Relaxed structures from a DFT study of SiBr2I2 adsorbed on Si-terminated TaSi2(10-12)

They can include metastable forms and reference structures, such as a clean host or a free molecule. Learned potentials proposed many of the starting structures, and made any amorphous part.

A slab (Br2I2Si61Ta27), relaxed in rev-vdW-DF2 with the first 45 atoms held:
92
Lattice="14.3049 0 0 -4.6427 10.6756 0 0 0 27.5" pbc="T T F"
Si 10.787 1.638 6
Si 6.519 2.264 6.038
Si -0.298 5.197 6
Si 9.74 5.822 6.038
Si 2.923 8.755 6
Si -1.344 9.381 6.038
Si 13.721 0.529 6.488
Si 2.636 4.087 6.488
Si 5.857 7.646 6.488
Ta 8.317 0.564 6.88
Si 4.068 1.101 6.86
Ta 11.538 4.123 6.88
Si 7.289 4.66 6.86
Ta 0.454 7.681 6.88
Si 10.509 8.218 6.86
Ta 0.257 3.004 7.31
Ta 3.478 6.563 7.31
Ta 6.698 10.121 7.31
Ta 1.67 0.107 7.74
Ta 4.891 3.665 7.74
Ta 8.112 7.224 7.74
Si 9.069 3.049 7.759
Si -2.015 6.607 7.759
Si 1.205 10.166 7.759
Si 12.182 1.921 8.132
Si 1.098 5.48 8.132
Si 4.319 9.038 8.132
Si 6.761 2.045 8.581
Si 2.493 2.671 8.62
Si 9.981 5.604 8.581
Si 5.714 6.229 8.62
Si -1.103 9.162 8.581
Si 8.935 9.788 8.62
Si 9.695 0.936 9.069
Si -1.389 4.494 9.069
Si 1.831 8.053 9.069
Si 0.042 1.508 9.442
Si 3.263 5.067 9.442
Si 6.483 8.625 9.442
Ta 4.291 0.971 9.461
Ta 7.512 4.53 9.461
Ta 10.733 8.088 9.461
Ta 10.536 3.411 9.891
Ta -0.548 6.97 9.891
Ta 2.672 10.528 9.891
Ta 11.95 0.514 10.3
Si 5.044 3.437 10.314
Ta 0.865 4.071 10.302
Si 8.284 7.002 10.329
Ta 4.079 7.634 10.296
Si -2.821 10.555 10.314
Si 8.179 2.327 10.698
Si 11.392 5.886 10.707
Si 0.315 9.443 10.695
Si 12.774 3.081 11.177
Si 5.903 5.997 11.198
Si 1.696 6.643 11.171
Si 4.91 10.203 11.173
Si 2.703 2.455 11.261
Si 9.141 9.563 11.259
Si 5.65 1.357 11.714
Si 8.858 4.925 11.742
Si -2.224 8.473 11.722
Ta 0.285 1.408 12.022
Ta 3.505 4.966 12.022
Ta 6.713 8.52 12.013
Si 10.402 1.919 12.201
Si -0.664 5.467 12.191
Si 2.542 9.038 12.203
Ta 3.326 0.227 12.39
Ta 6.541 3.785 12.394
Ta 9.755 7.349 12.453
Ta 7.914 0.909 12.839
Ta 11.135 4.463 12.844
Ta 0.055 8.031 12.834
Si 12.203 0.24 12.943
Si 1.132 3.817 12.946
Si 4.36 7.374 12.931
Si 4.158 2.666 13.244
Si 7.228 6.238 13.212
Si -3.702 9.814 13.232
Si 12.739 2.606 13.578
Si 8.874 3.285 13.617
Si 1.687 6.204 13.571
Si -2.159 6.838 13.593
Si 4.891 9.745 13.579
Si 1.009 10.428 13.618
I 9.49 6.689 15.719
Br 8.215 10.254 16.515
I 5.568 7.493 16.655
Si 7.906 8.119 17.078
Br 8.394 7.852 19.23

A slab (Br2I2Si61Ta27), relaxed in rev-vdW-DF2 with the first 45 atoms held:
92
Lattice="14.3049 0 0 -4.6427 10.6756 0 0 0 27.5" pbc="T T F"
Si 10.787 1.638 6
Si 6.519 2.264 6.038
Si -0.298 5.197 6
Si 9.74 5.822 6.038
Si 2.923 8.755 6
Si -1.344 9.381 6.038
Si 13.721 0.529 6.488
Si 2.636 4.087 6.488
Si 5.857 7.646 6.488
Ta 8.317 0.564 6.88
Si 4.068 1.101 6.86
Ta 11.538 4.123 6.88
Si 7.289 4.66 6.86
Ta 0.454 7.681 6.88
Si 10.509 8.218 6.86
Ta 0.257 3.004 7.31
Ta 3.478 6.563 7.31
Ta 6.698 10.121 7.31
Ta 1.67 0.107 7.74
Ta 4.891 3.665 7.74
Ta 8.112 7.224 7.74
Si 9.069 3.049 7.759
Si -2.015 6.607 7.759
Si 1.205 10.166 7.759
Si 12.182 1.921 8.132
Si 1.098 5.48 8.132
Si 4.319 9.038 8.132
Si 6.761 2.045 8.581
Si 2.493 2.671 8.62
Si 9.981 5.604 8.581
Si 5.714 6.229 8.62
Si -1.103 9.162 8.581
Si 8.935 9.788 8.62
Si 9.695 0.936 9.069
Si -1.389 4.494 9.069
Si 1.831 8.053 9.069
Si 0.042 1.508 9.442
Si 3.263 5.067 9.442
Si 6.483 8.625 9.442
Ta 4.291 0.971 9.461
Ta 7.512 4.53 9.461
Ta 10.733 8.088 9.461
Ta 10.536 3.411 9.891
Ta -0.548 6.97 9.891
Ta 2.672 10.528 9.891
Ta 11.948 0.519 10.307
Si 5.047 3.444 10.311
Ta 0.865 4.074 10.303
Si 8.268 7.014 10.305
Ta 4.087 7.636 10.306
Si -2.818 10.56 10.308
Si 8.179 2.317 10.733
Si 11.401 5.887 10.692
Si 0.316 9.445 10.694
Si 12.778 3.081 11.173
Si 5.929 6.024 11.249
Si 1.697 6.641 11.173
Si 4.911 10.211 11.163
Si 2.709 2.465 11.252
Si 9.151 9.586 11.256
Si 5.676 1.366 11.716
Si 8.887 4.949 11.666
Si -2.216 8.483 11.717
Ta 0.293 1.414 12.025
Ta 3.515 4.97 12.023
Ta 6.74 8.528 12.012
Si 10.4 1.935 12.244
Si -0.677 5.482 12.204
Si 2.546 9.028 12.204
Ta 3.328 0.237 12.374
Ta 6.544 3.81 12.393
Ta 9.767 7.359 12.382
Ta 11.142 4.485 12.839
Ta 0.048 8.02 12.831
Si 12.215 0.27 12.949
Ta 7.938 0.904 12.936
Si 1.142 3.805 12.946
Si 4.36 7.351 12.951
Si 4.165 2.67 13.234
Si 7.372 6.24 13.235
Si -3.716 9.788 13.245
Si 4.944 9.703 13.533
Si 12.769 2.654 13.577
Si 8.864 3.443 13.583
Si 1.642 6.162 13.571
Si -2.22 6.872 13.618
Si 0.965 10.401 13.564
I 8.063 1.513 15.909
Br 2.301 8.514 16.426
I 6.047 9.199 16.753
Si 3.759 10.012 17.188
Br 3.478 10.42 19.356

A slab (Br2I2Si61Ta27), relaxed in rev-vdW-DF2 with the first 45 atoms held:
92
Lattice="14.3049 0 0 -4.6427 10.6756 0 0 0 27.5" pbc="T T F"
Si 10.787 1.638 6
Si 6.519 2.264 6.038
Si -0.298 5.197 6
Si 9.74 5.822 6.038
Si 2.923 8.755 6
Si -1.344 9.381 6.038
Si 13.721 0.529 6.488
Si 2.636 4.087 6.488
Si 5.857 7.646 6.488
Ta 8.317 0.564 6.88
Si 4.068 1.101 6.86
Ta 11.538 4.123 6.88
Si 7.289 4.66 6.86
Ta 0.454 7.681 6.88
Si 10.509 8.218 6.86
Ta 0.257 3.004 7.31
Ta 3.478 6.563 7.31
Ta 6.698 10.121 7.31
Ta 1.67 0.107 7.74
Ta 4.891 3.665 7.74
Ta 8.112 7.224 7.74
Si 9.069 3.049 7.759
Si -2.015 6.607 7.759
Si 1.205 10.166 7.759
Si 12.182 1.921 8.132
Si 1.098 5.48 8.132
Si 4.319 9.038 8.132
Si 6.761 2.045 8.581
Si 2.493 2.671 8.62
Si 9.981 5.604 8.581
Si 5.714 6.229 8.62
Si -1.103 9.162 8.581
Si 8.935 9.788 8.62
Si 9.695 0.936 9.069
Si -1.389 4.494 9.069
Si 1.831 8.053 9.069
Si 0.042 1.508 9.442
Si 3.263 5.067 9.442
Si 6.483 8.625 9.442
Ta 4.291 0.971 9.461
Ta 7.512 4.53 9.461
Ta 10.733 8.088 9.461
Ta 10.536 3.411 9.891
Ta -0.548 6.97 9.891
Ta 2.672 10.528 9.891
Ta 11.947 0.518 10.301
Si 5.048 3.445 10.307
Ta 0.865 4.075 10.302
Si 8.269 7.01 10.307
Ta 4.086 7.635 10.304
Si -2.822 10.559 10.305
Si 8.181 2.325 10.726
Si 11.4 5.886 10.692
Si 0.315 9.439 10.695
Si 2.704 2.467 11.247
Si 12.779 3.08 11.166
Si 1.696 6.64 11.174
Si 4.91 10.208 11.168
Si 5.925 6.026 11.255
Si 9.147 9.582 11.256
Si 5.671 1.368 11.72
Si 8.88 4.939 11.682
Si -2.217 8.481 11.717
Ta 0.292 1.414 12.026
Ta 3.514 4.971 12.023
Ta 6.735 8.527 12.016
Si 10.409 1.925 12.228
Si -0.679 5.478 12.205
Si 2.556 9.036 12.216
Ta 3.314 0.24 12.368
Ta 6.546 3.808 12.379
Ta 9.767 7.355 12.383
Ta 11.135 4.477 12.833
Ta 0.046 8.011 12.835
Si 12.225 0.271 12.934
Ta 7.933 0.918 12.929
Si 1.138 3.816 12.946
Si 4.359 7.359 12.952
Si 4.15 2.679 13.229
Si 7.383 6.229 13.236
Si -3.714 9.785 13.243
Si 4.952 9.732 13.544
Si 12.782 2.67 13.571
Si 8.865 3.393 13.589
Si 1.661 6.179 13.577
Si -2.223 6.867 13.617
Si 0.927 10.37 13.55
I 7.298 0.947 15.851
Br 11.122 0.837 16.568
Si 9.242 1.737 17.38
I 9.449 4.184 17.442
Br 8.865 0.936 19.427

A slab (Br2I2Si61Ta27), relaxed in rev-vdW-DF2 with the first 45 atoms held:
92
Lattice="14.3049 0 0 -4.6427 10.6756 0 0 0 27.5" pbc="T T F"
Si 10.787 1.638 6
Si 6.519 2.264 6.038
Si -0.298 5.197 6
Si 9.74 5.822 6.038
Si 2.923 8.755 6
Si -1.344 9.381 6.038
Si 13.721 0.529 6.488
Si 2.636 4.087 6.488
Si 5.857 7.646 6.488
Ta 8.317 0.564 6.88
Si 4.068 1.101 6.86
Ta 11.538 4.123 6.88
Si 7.289 4.66 6.86
Ta 0.454 7.681 6.88
Si 10.509 8.218 6.86
Ta 0.257 3.004 7.31
Ta 3.478 6.563 7.31
Ta 6.698 10.121 7.31
Ta 1.67 0.107 7.74
Ta 4.891 3.665 7.74
Ta 8.112 7.224 7.74
Si 9.069 3.049 7.759
Si -2.015 6.607 7.759
Si 1.205 10.166 7.759
Si 12.182 1.921 8.132
Si 1.098 5.48 8.132
Si 4.319 9.038 8.132
Si 6.761 2.045 8.581
Si 2.493 2.671 8.62
Si 9.981 5.604 8.581
Si 5.714 6.229 8.62
Si -1.103 9.162 8.581
Si 8.935 9.788 8.62
Si 9.695 0.936 9.069
Si -1.389 4.494 9.069
Si 1.831 8.053 9.069
Si 0.042 1.508 9.442
Si 3.263 5.067 9.442
Si 6.483 8.625 9.442
Ta 4.291 0.971 9.461
Ta 7.512 4.53 9.461
Ta 10.733 8.088 9.461
Ta 10.536 3.411 9.891
Ta -0.548 6.97 9.891
Ta 2.672 10.528 9.891
Ta 11.948 0.519 10.308
Si 5.046 3.444 10.311
Ta 0.865 4.074 10.304
Si 8.267 7.015 10.306
Ta 4.086 7.635 10.302
Si -2.818 10.56 10.309
Si 8.18 2.316 10.733
Si 11.401 5.887 10.692
Si 0.315 9.446 10.695
Si 12.777 3.082 11.174
Si 5.928 6.024 11.249
Si 1.699 6.644 11.174
Si 4.911 10.212 11.168
Si 2.709 2.463 11.251
Si 9.149 9.585 11.257
Si 5.678 1.365 11.714
Si 8.888 4.949 11.663
Si -2.214 8.482 11.716
Ta 0.292 1.413 12.025
Ta 3.513 4.968 12.023
Ta 6.738 8.527 12.015
Si 10.398 1.935 12.243
Si -0.679 5.481 12.203
Si 2.545 9.03 12.204
Ta 3.329 0.236 12.376
Ta 6.544 3.811 12.392
Ta 9.767 7.359 12.382
Ta 11.143 4.485 12.839
Ta 0.049 8.02 12.831
Si 12.214 0.269 12.95
Ta 7.938 0.909 12.94
Si 1.143 3.793 12.947
Si 4.358 7.345 12.945
Si 4.167 2.669 13.235
Si 7.375 6.238 13.235
Si -3.714 9.787 13.244
Si 4.933 9.698 13.533
Si 12.765 2.649 13.578
Si 8.862 3.449 13.582
Si 1.625 6.14 13.569
Si -2.22 6.872 13.618
Si 0.967 10.409 13.57
I 8.119 1.552 15.918
I 2.335 8.36 16.375
Br 5.992 9.444 16.839
Si 3.882 10.072 17.232
Br 3.639 10.529 19.396

A slab (Br2I2Si61Ta27), relaxed in rev-vdW-DF2 with the first 45 atoms held:
92
Lattice="14.3049 0 0 -4.6427 10.6756 0 0 0 27.5" pbc="T T F"
Si 10.787 1.638 6
Si 6.519 2.264 6.038
Si -0.298 5.197 6
Si 9.74 5.822 6.038
Si 2.923 8.755 6
Si -1.344 9.381 6.038
Si 13.721 0.529 6.488
Si 2.636 4.087 6.488
Si 5.857 7.646 6.488
Ta 8.317 0.564 6.88
Si 4.068 1.101 6.86
Ta 11.538 4.123 6.88
Si 7.289 4.66 6.86
Ta 0.454 7.681 6.88
Si 10.509 8.218 6.86
Ta 0.257 3.004 7.31
Ta 3.478 6.563 7.31
Ta 6.698 10.121 7.31
Ta 1.67 0.107 7.74
Ta 4.891 3.665 7.74
Ta 8.112 7.224 7.74
Si 9.069 3.049 7.759
Si -2.015 6.607 7.759
Si 1.205 10.166 7.759
Si 12.182 1.921 8.132
Si 1.098 5.48 8.132
Si 4.319 9.038 8.132
Si 6.761 2.045 8.581
Si 2.493 2.671 8.62
Si 9.981 5.604 8.581
Si 5.714 6.229 8.62
Si -1.103 9.162 8.581
Si 8.935 9.788 8.62
Si 9.695 0.936 9.069
Si -1.389 4.494 9.069
Si 1.831 8.053 9.069
Si 0.042 1.508 9.442
Si 3.263 5.067 9.442
Si 6.483 8.625 9.442
Ta 4.291 0.971 9.461
Ta 7.512 4.53 9.461
Ta 10.733 8.088 9.461
Ta 10.536 3.411 9.891
Ta -0.548 6.97 9.891
Ta 2.672 10.528 9.891
Ta 11.949 0.513 10.298
Si 5.043 3.436 10.314
Ta 0.865 4.071 10.302
Si 8.285 7.002 10.33
Ta 4.079 7.635 10.297
Si -2.821 10.555 10.315
Si 8.179 2.327 10.698
Si 11.392 5.886 10.708
Si 0.314 9.443 10.694
Si 12.774 3.08 11.177
Si 5.901 5.995 11.195
Si 1.696 6.643 11.17
Si 4.91 10.204 11.173
Si 2.702 2.455 11.261
Si 9.141 9.562 11.259
Si 5.649 1.357 11.714
Si 8.859 4.923 11.74
Si -2.225 8.472 11.723
Ta 0.284 1.407 12.021
Ta 3.505 4.966 12.023
Ta 6.711 8.52 12.013
Si 10.403 1.917 12.202
Si -0.663 5.466 12.189
Si 2.542 9.038 12.204
Ta 3.326 0.226 12.391
Ta 6.54 3.785 12.393
Ta 9.753 7.348 12.461
Ta 7.913 0.909 12.839
Ta 11.136 4.462 12.845
Ta 0.056 8.031 12.833
Si 12.204 0.238 12.942
Si 1.132 3.817 12.945
Si 4.359 7.374 12.935
Si 4.157 2.665 13.243
Si 7.225 6.236 13.204
Si -3.702 9.817 13.234
Si 12.741 2.606 13.577
Si 8.873 3.283 13.616
Si 1.689 6.206 13.57
Si -2.155 6.836 13.591
Si 4.891 9.748 13.578
Si 1.009 10.428 13.618
I 9.488 6.667 15.679
Br 5.814 7.658 16.569
I 8.387 10.494 16.607
Si 7.939 8.122 17.065
Br 8.302 7.67 19.211
